Relaxed point defects in YZnAsO (R-3m)

Each is one defect in a periodic cell, named by the atoms that it adds and removes. Nearby atoms may have rearranged, and its site needn't be the most stable one. Unless it was free, the lattice is the bulk crystal's, which may come from another functional.

One O vacancy (As14O13Y14Zn14, charge +1, atomic moments summing to 0.5 μB), loosely relaxed in r2SCAN:
55
Lattice="-9.8728 -3.42 0 -7.8982 6.8401 0 -1.9746 -1.14 -10.2991" pbc="T T T"
O -9.91 -3.431 -9.456
O -3.939 -0.078 -9.523
O -11.841 0.04 -9.45
O -7.878 -0.022 -9.45
O -13.762 3.46 -9.519
O -9.95 3.464 -9.53
O -15.794 0.001 -9.432
Y -11.845 -2.289 -8.915
Y -7.902 -2.28 -8.914
Y -17.774 1.145 -8.916
Y -13.813 1.138 -8.913
Y -9.877 1.139 -8.913
Y -5.929 1.125 -8.912
Y -11.851 4.557 -8.85
As -13.807 -1.16 -6.886
As -9.87 -1.153 -6.885
As -5.921 -1.138 -6.867
As -15.801 2.281 -6.882
As -11.836 2.28 -6.866
As -7.911 2.282 -6.89
As -9.873 5.695 -6.866
Zn -5.91 3.413 -6.084
Zn -9.872 -3.415 -6.02
Zn -11.835 -0.001 -6.049
Zn -7.906 0.008 -6.034
Zn -3.945 -0.004 -6.009
Zn -13.821 3.42 -6.047
Zn -9.864 3.43 -6.004
Zn -13.784 -1.165 -4.267
Zn -9.866 -1.159 -4.263
Zn -5.921 -1.126 -4.256
Zn -15.838 2.26 -4.268
Zn -11.839 2.325 -4.259
Zn -7.914 2.284 -4.263
Zn -9.881 5.699 -4.264
As -5.895 3.39 -3.453
As -9.905 -3.428 -3.362
As -11.829 0.041 -3.438
As -7.903 0.009 -3.423
As -3.924 -0.01 -3.357
As -13.86 3.417 -3.438
As -9.868 3.458 -3.353
Y -7.937 -2.276 -1.382
Y -13.817 1.139 -1.367
Y -5.902 1.108 -1.378
Y -9.849 1.177 -1.377
Y -1.972 1.301 -1.442
Y -11.988 4.482 -1.44
Y -7.751 4.48 -1.442
O -5.967 -1.18 -0.839
O -9.879 -1.082 -0.841
O -15.765 2.252 -0.843
O -11.874 2.262 -0.841
O -7.837 2.26 -0.84
O -3.94 2.307 -0.839

One As vacancy (As13O14Y14Zn14, charge -3), loosely relaxed in r2SCAN:
55
Lattice="-9.8728 -3.42 0 -7.8982 6.8401 0 -1.9746 -1.14 -10.2991" pbc="T T T"
O -9.828 -3.442 -9.463
O -4.019 0.007 -9.453
O -9.884 3.322 -9.515
O -15.754 -0.038 -9.413
O -11.844 -0.013 -9.413
O -7.886 -0.025 -9.418
O -13.836 3.386 -9.434
Y -11.85 -2.45 -8.871
Y -7.896 -2.324 -8.896
Y -17.759 1.122 -8.912
Y -13.78 1.115 -8.858
Y -9.876 1.109 -8.891
Y -5.952 1.138 -8.871
Y -11.831 4.55 -8.883
Zn -9.85 5.329 -6.905
As -13.758 -1.349 -6.805
As -9.927 -1.286 -6.821
As -6.04 -1.138 -6.838
As -15.721 2.194 -6.842
As -11.68 2.35 -6.842
As -8.13 2.445 -6.812
Zn -9.98 -3.714 -6.091
Zn -3.827 -0.364 -6.092
Zn -11.882 0.037 -6.111
Zn -8.016 0.088 -6.094
Zn -5.942 3.254 -6.137
Zn -13.751 3.369 -6.09
Zn -9.871 5.647 -4.43
Zn -15.791 2.268 -4.251
Zn -11.718 2.324 -4.334
Zn -8.02 2.347 -4.296
Zn -9.878 -1.224 -4.245
Zn -5.925 -1.127 -4.245
Zn -3.935 2.207 -4.235
As -11.837 0.012 -3.42
As -7.922 0.022 -3.432
As -13.783 3.405 -3.425
As -5.929 3.389 -3.436
As -9.867 -3.455 -3.313
As -3.94 -0.026 -3.308
As -9.88 3.466 -3.288
Y -7.886 -2.297 -1.388
Y -13.808 1.126 -1.36
Y -5.911 1.116 -1.37
Y -1.98 1.111 -1.381
Y -11.814 4.543 -1.365
Y -7.917 4.526 -1.396
Y -9.864 1.137 -1.343
O -9.866 -1.178 -0.791
O -5.922 -1.152 -0.821
O -11.855 2.227 -0.793
O -7.868 2.183 -0.821
O -15.748 2.251 -0.834
O -3.972 2.296 -0.81
O -9.866 5.712 -0.795

One As vacancy (As13O14Y14Zn14, charge -1), loosely relaxed in r2SCAN:
55
Lattice="-9.8728 -3.42 0 -7.8982 6.8401 0 -1.9746 -1.14 -10.2991" pbc="T T T"
O -9.787 -3.376 -9.564
O -15.741 -0.008 -9.441
O -7.857 0.013 -9.41
O -3.908 0.031 -9.447
O -11.84 0.071 -9.441
O -13.794 3.44 -9.425
O -9.847 3.431 -9.447
Y -11.79 -2.26 -8.977
Y -17.734 1.162 -8.977
Y -7.874 -2.285 -8.922
Y -9.857 1.135 -8.884
Y -13.817 1.181 -8.889
Y -5.885 1.159 -8.906
Y -11.761 4.607 -8.914
As -9.901 -1.355 -6.864
As -15.952 2.26 -6.866
As -13.711 -1.227 -6.827
As -5.806 -1.073 -6.814
Zn -1.31 -0.747 -6.781
As -7.989 2.342 -6.825
As -11.781 2.39 -6.821
Zn -11.736 0.035 -6.075
Zn -13.915 3.416 -6.089
Zn -5.867 3.375 -6.091
Zn -7.958 -0.035 -6.03
Zn -9.876 3.74 -5.96
Zn -3.687 -0.127 -5.903
Zn -9.87 -1.267 -4.324
Zn -15.896 2.327 -4.339
Zn -9.838 5.724 -4.317
Zn -13.791 -1.13 -4.22
Zn -5.889 -1.104 -4.198
Zn -11.822 2.293 -4.217
Zn -7.905 2.299 -4.228
As -11.793 0.009 -3.427
As -7.92 0.005 -3.436
As -13.838 3.419 -3.45
As -5.905 3.444 -3.438
As -9.893 -3.434 -3.327
As -3.919 0.025 -3.314
As -9.863 3.448 -3.322
Y -7.873 -2.272 -1.447
Y -13.779 1.143 -1.392
Y -1.922 1.147 -1.393
Y -9.857 1.181 -1.378
Y -5.894 1.161 -1.36
Y -11.816 4.593 -1.369
Y -7.873 4.589 -1.389
O -9.84 -1.091 -0.869
O -15.738 2.26 -0.872
O -5.874 -1.108 -0.845
O -11.848 2.293 -0.816
O -7.853 2.259 -0.811
O -3.931 2.306 -0.817
O -9.85 5.713 -0.792

One As vacancy (As13O14Y14Zn14, charge -2, atomic moments summing to 0.6 μB), loosely relaxed in r2SCAN:
55
Lattice="-9.8728 -3.42 0 -7.8982 6.8401 0 -1.9746 -1.14 -10.2991" pbc="T T T"
O -9.848 -3.449 -9.466
O -3.989 0.005 -9.459
O -9.89 3.314 -9.535
O -15.769 -0.041 -9.423
O -11.852 -0.017 -9.419
O -7.885 -0.034 -9.411
O -13.846 3.379 -9.441
Y -17.774 1.107 -8.952
Y -11.849 -2.412 -8.902
Y -7.892 -2.325 -8.893
Y -13.795 1.115 -8.866
Y -9.884 1.107 -8.892
Y -5.942 1.134 -8.879
Y -11.829 4.546 -8.929
As -11.694 2.402 -6.85
As -13.741 -1.297 -6.816
As -9.918 -1.294 -6.827
As -5.951 -1.105 -6.838
As -15.791 2.181 -6.835
As -8.119 2.447 -6.834
Zn -9.836 5.185 -6.848
Zn -11.835 0.074 -6.1
Zn -7.989 0.079 -6.079
Zn -5.943 3.243 -6.099
Zn -13.793 3.376 -6.103
Zn -10.009 -3.658 -5.964
Zn -3.768 -0.244 -6.016
Zn -9.871 5.626 -4.372
Zn -11.725 2.324 -4.339
Zn -8.026 2.338 -4.314
Zn -9.878 -1.208 -4.225
Zn -5.933 -1.142 -4.242
Zn -15.784 2.245 -4.235
Zn -3.929 2.231 -4.231
As -11.836 0.018 -3.424
As -7.917 0.02 -3.437
As -13.787 3.395 -3.432
As -5.935 3.37 -3.427
As -9.865 -3.451 -3.324
As -3.943 -0.025 -3.338
As -9.887 3.448 -3.275
Y -7.886 -2.304 -1.398
Y -13.802 1.116 -1.371
Y -9.87 1.135 -1.358
Y -5.918 1.11 -1.363
Y -1.982 1.118 -1.392
Y -11.825 4.534 -1.378
Y -7.918 4.509 -1.417
O -15.753 2.244 -0.858
O -9.862 -1.173 -0.812
O -5.933 -1.16 -0.816
O -11.857 2.232 -0.792
O -7.87 2.173 -0.818
O -3.969 2.281 -0.814
O -9.877 5.708 -0.823

One Y vacancy (As14O14Y13Zn14, charge -3), loosely relaxed in r2SCAN:
55
Lattice="-9.8728 -3.42 0 -7.8982 6.8401 0 -1.9746 -1.14 -10.2991" pbc="T T T"
O -3.963 0.478 -9.502
O -14.235 3.166 -9.512
O -9.457 3.203 -9.513
O -9.85 -3.389 -9.44
O -15.8 0 -9.449
O -11.847 -0.022 -9.44
O -7.942 0.015 -9.442
Y -11.856 -2.259 -8.916
Y -7.908 -2.297 -8.916
Y -17.74 1.145 -8.921
Y -13.84 1.113 -8.922
Y -9.865 1.142 -8.921
Y -5.945 1.164 -8.925
As -5.904 -1.148 -6.951
As -11.838 2.276 -6.923
As -9.881 5.696 -6.93
As -13.825 -1.123 -6.803
As -9.868 -1.147 -6.843
As -15.798 2.28 -6.803
As -7.884 2.277 -6.824
Zn -3.947 -0.022 -6.106
Zn -13.772 3.446 -6.118
Zn -9.896 3.444 -6.116
Zn -9.917 -3.443 -6.015
Zn -11.833 0.044 -6.011
Zn -7.844 -0.024 -6.043
Zn -5.925 3.435 -5.965
Zn -9.882 -1.157 -4.261
Zn -5.935 -1.141 -4.342
Zn -11.837 2.237 -4.325
Zn -7.921 2.283 -4.258
Zn -9.869 5.705 -4.316
Zn -13.847 -1.143 -4.228
Zn -15.788 2.308 -4.233
As -9.877 -3.414 -3.371
As -11.852 -0.026 -3.368
As -7.905 0.001 -3.423
As -3.962 -0.01 -3.431
As -13.779 3.434 -3.425
As -9.893 3.426 -3.431
As -5.953 3.448 -3.358
Y -7.857 -2.252 -1.378
Y -13.819 1.149 -1.386
Y -9.878 1.105 -1.382
Y -5.962 1.163 -1.378
Y -1.984 1.088 -1.282
Y -11.805 4.586 -1.296
Y -7.953 4.6 -1.29
O -9.785 -1.155 -0.857
O -5.941 -1.056 -0.864
O -11.809 2.192 -0.866
O -7.968 2.221 -0.866
O -4.05 2.283 -0.863
O -15.726 2.368 -0.861
O -9.885 5.698 -0.918

One Zn vacancy (As14O14Y14Zn13, charge -2), loosely relaxed in r2SCAN:
55
Lattice="-9.8728 -3.42 0 -7.8982 6.8401 0 -1.9746 -1.14 -10.2991" pbc="T T T"
O -9.858 -3.409 -9.506
O -15.795 0.002 -9.459
O -11.849 0.021 -9.476
O -7.885 -0.009 -9.474
O -3.982 0.021 -9.494
O -13.825 3.415 -9.46
O -9.867 3.382 -9.493
Y -11.854 -2.303 -8.947
Y -7.897 -2.296 -8.935
Y -17.8 1.148 -8.924
Y -13.818 1.14 -8.908
Y -9.865 1.123 -8.936
Y -5.92 1.138 -8.92
Y -11.819 4.565 -8.909
As -9.862 5.702 -7.018
As -13.806 -1.178 -6.872
As -9.868 -1.183 -6.878
As -5.896 -1.124 -6.867
As -15.818 2.283 -6.88
As -11.812 2.287 -6.868
As -7.922 2.29 -6.867
Zn -13.821 3.418 -6.051
Zn -5.902 3.414 -6.056
Zn -11.835 0.003 -6.045
Zn -7.901 -0.001 -6.045
Zn -9.972 -3.49 -5.941
Zn -3.825 -0.07 -5.927
Zn -9.865 3.56 -5.931
Zn -9.874 -1.208 -4.211
Zn -5.882 -1.101 -4.21
Zn -3.976 2.225 -4.209
Zn -15.831 2.329 -4.223
Zn -11.785 2.286 -4.214
Zn -7.959 2.302 -4.21
As -9.945 -3.467 -3.428
As -11.856 0.002 -3.428
As -7.908 0.006 -3.431
As -3.876 -0.033 -3.417
As -13.806 3.422 -3.433
As -5.926 3.438 -3.439
As -9.88 3.501 -3.411
Y -7.92 -2.295 -1.445
Y -13.819 1.145 -1.392
Y -5.894 1.123 -1.435
Y -1.972 1.123 -1.433
Y -9.871 1.172 -1.43
Y -11.821 4.578 -1.414
Y -7.917 4.563 -1.433
O -9.871 -1.149 -0.867
O -5.907 -1.142 -0.862
O -15.787 2.267 -0.851
O -7.885 2.258 -0.863
O -3.96 2.294 -0.853
O -11.855 2.273 -0.84
O -9.863 5.701 -0.81

One interstitial O atom (As14O15Y14Zn14, charge -2), loosely relaxed in r2SCAN:
57
Lattice="-9.8728 -3.42 0 -7.8982 6.8401 0 -1.9746 -1.14 -10.2991" pbc="T T T"
O -9.876 5.697 -10.261
O -9.716 -3.342 -9.387
O -15.756 -0.006 -9.434
O -7.897 0 -9.431
O -11.865 0.055 -9.433
O -4.097 0.097 -9.392
O -9.884 3.244 -9.39
O -13.857 3.384 -9.434
Y -11.853 -2.469 -8.985
Y -17.921 1.219 -8.984
Y -11.698 4.642 -8.99
Y -7.828 -2.268 -8.909
Y -13.822 1.137 -8.911
Y -9.896 1.072 -8.912
Y -5.972 1.192 -8.912
As -9.879 -1.158 -6.876
As -13.79 -1.148 -6.875
As -5.896 -1.133 -6.875
As -15.802 2.25 -6.869
As -11.852 2.306 -6.861
As -7.911 2.293 -6.873
As -9.872 5.694 -6.815
Zn -9.851 -3.42 -6.036
Zn -11.831 0.028 -6.027
Zn -7.892 0.004 -6.037
Zn -3.951 0.026 -5.984
Zn -13.837 3.434 -6.027
Zn -9.875 3.408 -5.983
Zn -5.91 3.391 -6.023
Zn -5.918 -1.15 -4.258
Zn -13.837 -1.115 -4.261
Zn -9.878 -1.138 -4.279
Zn -15.798 2.249 -4.277
Zn -7.914 2.251 -4.259
Zn -11.862 2.276 -4.237
Zn -9.892 5.697 -4.214
As -9.869 -3.417 -3.435
As -11.838 -0.013 -3.403
As -7.9 -0.024 -3.412
As -3.949 0.027 -3.397
As -13.854 3.417 -3.403
As -9.868 3.43 -3.392
As -5.956 3.418 -3.4
Y -13.774 1.088 -1.359
Y -5.926 1.14 -1.361
Y -9.851 1.208 -1.356
Y -11.918 4.544 -1.357
Y -8.034 -2.353 -1.281
Y -1.833 1.065 -1.283
Y -7.892 4.736 -1.28
O -9.857 -0.967 -0.873
O -15.651 2.186 -0.875
O -10.029 5.621 -0.88
O -5.912 -1.116 -0.841
O -7.878 2.239 -0.841
O -11.849 2.277 -0.843
O -3.982 2.277 -0.842

One interstitial As atom (As15O14Y14Zn14, charge +1), loosely relaxed in r2SCAN:
57
Lattice="-9.8728 -3.42 0 -7.8982 6.8401 0 -1.9746 -1.14 -10.2991" pbc="T T T"
O -9.871 -3.407 -9.464
O -15.782 0.008 -9.467
O -11.833 0.019 -9.468
O -7.893 -0.011 -9.469
O -3.948 -0.014 -9.473
O -13.805 3.44 -9.492
O -9.886 3.444 -9.478
Y -11.848 4.573 -9.075
Y -7.904 -2.293 -8.954
Y -9.842 1.144 -8.95
Y -13.815 1.157 -8.961
Y -11.844 -2.263 -8.931
Y -17.767 1.132 -8.947
Y -5.913 1.135 -8.949
As -13.847 -1.084 -6.937
As -9.914 -1.085 -6.889
As -6.119 -1.092 -6.852
As -11.774 2.08 -6.87
As -7.812 2.24 -6.932
As -15.825 2.251 -6.93
As -9.664 5.805 -6.833
As -11.859 4.54 -6.337
Zn -3.971 0.202 -5.959
Zn -13.953 3.252 -5.956
Zn -9.643 3.35 -5.968
Zn -5.925 3.428 -6
Zn -9.713 -3.301 -5.933
Zn -11.884 -0.128 -5.88
Zn -8.044 0.054 -5.907
Zn -13.836 -1.117 -4.217
Zn -9.882 -1.126 -4.228
Zn -5.965 -1.14 -4.22
Zn -15.833 2.266 -4.248
Zn -11.83 2.263 -4.191
Zn -7.861 2.26 -4.22
Zn -9.84 5.732 -4.217
As -9.848 -3.387 -3.382
As -11.848 -0.006 -3.363
As -7.917 0.012 -3.363
As -3.959 0.022 -3.427
As -13.848 3.4 -3.414
As -9.838 3.423 -3.42
As -5.92 3.434 -3.42
Y -7.902 -2.276 -1.377
Y -5.908 1.144 -1.387
Y -13.823 1.151 -1.378
Y -9.851 1.152 -1.378
Y -1.966 1.164 -1.41
Y -11.85 4.561 -1.433
Y -7.88 4.558 -1.411
O -9.872 5.699 -0.981
O -5.912 -1.148 -0.871
O -15.792 2.273 -0.852
O -11.838 2.294 -0.873
O -7.868 2.287 -0.859
O -3.948 2.286 -0.857
O -9.872 -1.131 -0.842

One interstitial As atom (As15O14Y14Zn14, charge +3), loosely relaxed in r2SCAN:
57
Lattice="-9.8728 -3.42 0 -7.8982 6.8401 0 -1.9746 -1.14 -10.2991" pbc="T T T"
O -9.889 -3.416 -9.475
O -15.842 0.026 -9.49
O -11.88 0.011 -9.52
O -3.956 -0.006 -9.482
O -7.934 0.087 -9.465
O -13.885 3.44 -9.477
O -9.909 3.455 -9.492
Y -11.845 -2.257 -9
Y -7.93 -2.23 -8.953
Y -13.863 1.127 -9.011
Y -17.805 1.157 -9.036
Y -9.943 1.184 -9.007
Y -5.927 1.156 -8.978
Y -11.902 4.565 -8.985
As -13.723 -1.244 -6.971
As -9.863 -0.951 -6.96
As -12.065 2.253 -6.96
As -5.958 -1.092 -6.918
As -15.821 2.292 -6.857
As -7.917 2.337 -6.884
As -9.887 5.703 -6.877
Zn -9.884 -3.123 -6.107
Zn -15.551 -0.084 -6.112
Zn -10.168 3.303 -6.149
Zn -11.883 0.017 -6.033
Zn -3.994 -0.029 -5.95
Zn -13.883 3.526 -5.965
Zn -7.87 0.054 -5.941
As -7.968 4.533 -5.536
Zn -13.796 -1.15 -4.323
Zn -9.929 -1.056 -4.326
Zn -5.95 -1.132 -4.312
Zn -11.953 2.223 -4.332
Zn -15.747 2.36 -4.129
Zn -10.011 5.778 -4.065
Zn -7.93 2.185 -4.03
As -9.916 -3.35 -3.507
As -9.968 3.408 -3.537
As -5.915 3.43 -3.507
As -7.925 -0.06 -3.402
As -11.884 0.006 -3.438
As -4.058 0.057 -3.394
As -13.794 3.469 -3.403
Y -7.91 -2.258 -1.401
Y -13.833 1.149 -1.422
Y -9.916 1.139 -1.43
Y -5.953 1.178 -1.378
Y -2.003 1.162 -1.402
Y -11.904 4.593 -1.384
Y -7.941 4.593 -1.415
O -9.893 -1.146 -0.896
O -5.962 -1.085 -0.854
O -15.839 2.283 -0.924
O -11.872 2.29 -0.905
O -7.943 2.331 -0.921
O -3.961 2.302 -0.883
O -9.907 5.696 -0.906

One interstitial As atom (As15O14Y14Zn14, charge -1), loosely relaxed in r2SCAN:
57
Lattice="-9.8728 -3.42 0 -7.8982 6.8401 0 -1.9746 -1.14 -10.2991" pbc="T T T"
O -7.961 2.446 -10.085
O -15.469 0.089 -9.464
O -9.9 -3.361 -9.442
O -7.91 -0.131 -9.413
O -11.768 0.01 -9.427
O -4.132 0.294 -9.425
O -14.124 3.361 -9.435
As -10.123 4.285 -9.104
Y -4.706 -1.856 -8.983
Y -17.371 1.165 -9.023
Y -6.16 1.377 -9.019
Y -11.934 -2.291 -8.933
Y -8.078 -2.285 -8.894
Y -13.649 1.188 -8.91
Y -9.733 1.167 -8.932
As -9.993 5.63 -7.039
As -13.823 -1.119 -6.909
As -9.991 -1.165 -6.822
As -6.184 -1.013 -6.811
As -15.762 2.278 -6.817
As -11.808 2.356 -6.842
As -8.005 2.393 -6.774
Zn -9.885 -3.487 -6.053
Zn -4.094 0.006 -6.122
Zn -5.921 3.38 -6.073
Zn -11.916 0.096 -6.016
Zn -13.786 3.51 -6.04
Zn -8.109 0.123 -5.938
Zn -9.924 3.527 -5.797
Zn -13.731 -1.122 -4.361
Zn -6.017 -1.133 -4.263
Zn -15.799 2.248 -4.264
Zn -11.826 2.29 -4.253
Zn -9.875 -1.181 -4.222
Zn -7.895 2.324 -4.202
Zn -9.927 5.675 -4.011
As -4.003 0.023 -3.593
As -13.832 3.423 -3.476
As -5.836 3.387 -3.455
As -9.888 -3.473 -3.395
As -11.811 0.017 -3.4
As -7.937 0.039 -3.382
As -9.848 3.453 -3.264
Y -7.94 -2.204 -1.384
Y -13.697 1.13 -1.396
Y -9.846 1.161 -1.352
Y -2.03 1.227 -1.369
Y -12.047 4.568 -1.398
Y -5.898 1.189 -1.329
Y -7.346 4.42 -1.309
O -3.932 2.285 -0.951
O -15.435 2.494 -0.952
O -6.04 -1.094 -0.884
O -7.928 2.222 -0.865
O -11.739 2.318 -0.863
O -9.908 -1.118 -0.839
O -2.782 -0.73 -0.812

One interstitial As atom (As15O14Y14Zn14, charge -3), loosely relaxed in r2SCAN:
57
Lattice="-9.8728 -3.42 0 -7.8982 6.8401 0 -1.9746 -1.14 -10.2991" pbc="T T T"
As -9.873 5.695 -10.284
O -9.9 -2.088 -9.866
O -5.123 -0.711 -9.878
O -8.637 2.765 -9.896
O -7.912 0.002 -9.424
O -15.615 -0.139 -9.333
O -11.802 0.214 -9.342
O -14.046 3.333 -9.34
Y -7.871 -2.152 -8.978
Y -9.78 1.069 -8.985
Y -6.058 1.107 -8.988
Y -11.797 -2.07 -8.918
Y -17.598 0.999 -8.919
Y -13.816 1.136 -8.893
Y -12.072 4.497 -8.93
As -9.831 5.731 -7.05
As -13.833 -1.17 -6.859
As -15.845 2.331 -6.867
As -11.804 2.297 -6.943
As -9.853 -1.166 -6.763
As -5.935 -1.101 -6.768
As -7.886 2.246 -6.78
Zn -11.84 0.019 -6.053
Zn -13.815 3.423 -6.057
Zn -9.847 3.489 -6.089
Zn -15.788 0.044 -6.024
Zn -3.877 -0.038 -6.027
Zn -9.927 -3.436 -5.862
Zn -7.925 -0.008 -5.893
Zn -11.824 2.283 -4.381
Zn -9.827 5.713 -4.396
Zn -3.964 2.229 -4.258
Zn -9.908 -1.209 -4.172
Zn -5.935 -1.139 -4.205
Zn -15.869 2.314 -4.241
Zn -7.911 2.258 -4.208
As -11.87 0.034 -3.489
As -13.811 3.381 -3.498
As -9.901 3.441 -3.499
As -3.904 -0.05 -3.398
As -5.914 3.444 -3.418
As -7.947 -0.018 -3.326
As -9.916 -3.453 -3.214
Y -5.931 1.146 -1.377
Y -7.944 4.35 -1.353
Y -7.675 -2.217 -1.339
Y -13.692 1.173 -1.282
Y -9.969 1.215 -1.286
Y -2.147 1.285 -1.348
Y -11.874 4.433 -1.288
O -5.7 -1.051 -0.93
O -7.945 2.064 -0.925
O -4.13 2.42 -0.937
O -11.839 2.278 -0.845
O -11.09 -0.49 -0.383
O -14.625 2.991 -0.39
O -9.839 4.349 -0.393

One interstitial As atom (As15O14Y14Zn14, charge +2, atomic moments summing to 0.6 μB), loosely relaxed in r2SCAN:
57
Lattice="-9.8728 -3.42 0 -7.8982 6.8401 0 -1.9746 -1.14 -10.2991" pbc="T T T"
O -9.899 -3.42 -9.475
O -15.848 0.029 -9.487
O -11.879 0.024 -9.503
O -7.927 0.05 -9.479
O -3.964 0.003 -9.484
O -13.869 3.444 -9.484
O -9.904 3.455 -9.498
Y -17.809 1.156 -9.052
Y -11.856 -2.26 -8.985
Y -7.931 -2.24 -8.96
Y -13.862 1.134 -8.989
Y -9.921 1.18 -8.997
Y -5.928 1.152 -8.975
Y -11.896 4.563 -8.98
As -13.739 -1.212 -6.956
As -9.901 -1.001 -6.96
As -11.994 2.258 -6.953
As -5.985 -1.072 -6.907
As -7.896 2.214 -6.925
As -15.702 2.35 -6.872
As -10.002 5.738 -6.896
As -7.963 4.557 -6.094
Zn -9.857 -3.128 -6.015
Zn -15.557 -0.08 -6.021
Zn -11.884 0.022 -6.008
Zn -10.122 3.257 -6.005
Zn -7.933 -0.031 -5.907
Zn -4.07 0.023 -5.915
Zn -13.771 3.556 -5.941
Zn -13.811 -1.157 -4.255
Zn -9.925 -1.073 -4.256
Zn -5.974 -1.11 -4.26
Zn -11.949 2.262 -4.261
Zn -15.798 2.323 -4.195
Zn -9.962 5.73 -4.19
Zn -7.931 2.275 -4.137
As -9.922 -3.366 -3.474
As -9.96 3.416 -3.46
As -5.917 3.431 -3.465
As -11.887 0.021 -3.431
As -7.937 0.005 -3.394
As -4.017 0.024 -3.386
As -13.844 3.47 -3.403
Y -7.926 -2.25 -1.411
Y -13.848 1.149 -1.42
Y -9.917 1.162 -1.416
Y -5.945 1.175 -1.391
Y -1.992 1.157 -1.403
Y -11.899 4.579 -1.395
Y -7.943 4.584 -1.437
O -9.897 -1.125 -0.884
O -5.966 -1.104 -0.863
O -15.843 2.29 -0.948
O -11.889 2.284 -0.884
O -7.933 2.319 -0.904
O -3.954 2.297 -0.878
O -9.903 5.702 -0.895

One interstitial Y atom (As14O14Y15Zn14, charge +3), loosely relaxed in r2SCAN:
57
Lattice="-9.8728 -3.42 0 -7.8982 6.8401 0 -1.9746 -1.14 -10.2991" pbc="T T T"
O -15.791 -0.007 -9.489
O -7.897 -0.012 -9.462
O -9.879 -3.415 -9.442
O -11.857 0.028 -9.443
O -3.941 -0.028 -9.42
O -13.815 3.443 -9.43
O -9.888 3.431 -9.44
Y -17.773 1.12 -8.971
Y -13.839 1.147 -8.97
Y -5.918 1.134 -8.966
Y -11.841 4.55 -8.967
Y -11.83 -2.265 -8.921
Y -7.92 -2.266 -8.936
Y -9.868 1.127 -8.937
As -9.873 -1.133 -6.901
As -13.811 -0.985 -6.942
As -15.942 2.218 -6.941
As -7.766 2.177 -6.946
As -5.951 -1.145 -6.815
As -11.825 2.244 -6.82
As -9.848 5.723 -6.81
Zn -3.958 0.257 -6.253
Zn -14.029 3.277 -6.251
Zn -9.63 3.314 -6.253
Zn -9.855 -3.351 -5.971
Zn -11.804 -0.033 -5.968
Zn -7.949 -0.018 -5.968
Zn -5.927 3.422 -5.98
Y -11.845 4.561 -5.151
Zn -13.867 -1.106 -4.329
Zn -9.876 -1.144 -4.318
Zn -15.807 2.209 -4.329
Zn -7.859 2.303 -4.329
Zn -6.169 -1.026 -4.051
Zn -9.662 5.85 -4.053
Zn -11.829 2.024 -4.039
As -3.969 0.032 -3.485
As -13.84 3.4 -3.496
As -9.85 3.435 -3.486
As -9.723 -3.357 -3.36
As -11.861 -0.155 -3.36
As -8.04 0.104 -3.354
As -5.928 3.412 -3.402
Y -13.838 1.126 -1.387
Y -5.926 1.154 -1.371
Y -7.875 4.547 -1.371
Y -7.896 -2.259 -1.337
Y -1.954 1.138 -1.34
Y -9.88 1.152 -1.338
Y -11.85 4.574 -1.34
O -5.907 -1.15 -0.868
O -15.789 2.275 -0.866
O -11.856 2.313 -0.889
O -3.938 2.254 -0.862
O -9.877 5.684 -0.878
O -9.876 -1.13 -0.818
O -7.897 2.291 -0.846

One interstitial Y atom (As14O14Y15Zn14, charge +2, atomic moments summing to 0.7 μB), loosely relaxed in r2SCAN:
57
Lattice="-9.8728 -3.42 0 -7.8982 6.8401 0 -1.9746 -1.14 -10.2991" pbc="T T T"
O -9.871 -3.407 -9.45
O -15.791 -0.005 -9.482
O -7.906 -0.004 -9.465
O -11.854 0.025 -9.445
O -3.943 -0.022 -9.437
O -13.821 3.44 -9.431
O -9.881 3.425 -9.444
Y -17.772 1.131 -8.955
Y -5.919 1.13 -8.962
Y -13.832 1.151 -8.952
Y -11.841 4.559 -8.965
Y -11.831 -2.272 -8.922
Y -7.917 -2.258 -8.927
Y -9.876 1.136 -8.928
As -9.89 -1.127 -6.897
As -5.975 -1.131 -6.86
As -13.805 -1.007 -6.936
As -15.934 2.219 -6.932
As -7.772 2.183 -6.939
As -9.816 5.728 -6.867
As -11.835 2.269 -6.835
Zn -3.951 0.209 -6.287
Zn -14.038 3.317 -6.252
Zn -9.628 3.348 -6.245
Zn -9.864 -3.355 -5.975
Zn -11.816 0.006 -5.975
Zn -7.949 -0.023 -5.976
Zn -5.914 3.417 -5.986
Y -11.847 4.561 -5.151
Zn -13.858 -1.144 -4.327
Zn -9.878 -1.136 -4.316
Zn -15.806 2.215 -4.323
Zn -7.855 2.312 -4.326
Zn -6.167 -1.069 -4.059
Zn -9.659 5.805 -4.051
Zn -11.849 2.076 -4.009
As -3.96 0.014 -3.467
As -9.738 -3.36 -3.369
As -11.864 -0.131 -3.372
As -8.024 0.099 -3.365
As -13.879 3.392 -3.432
As -9.827 3.414 -3.44
As -5.909 3.409 -3.407
Y -7.896 -2.268 -1.351
Y -13.837 1.133 -1.384
Y -5.917 1.146 -1.378
Y -1.962 1.132 -1.355
Y -7.877 4.54 -1.379
Y -9.876 1.153 -1.345
Y -11.85 4.565 -1.341
O -5.913 -1.144 -0.861
O -15.797 2.269 -0.854
O -11.851 2.305 -0.87
O -3.94 2.258 -0.862
O -9.871 5.684 -0.875
O -9.876 -1.132 -0.824
O -7.888 2.285 -0.842
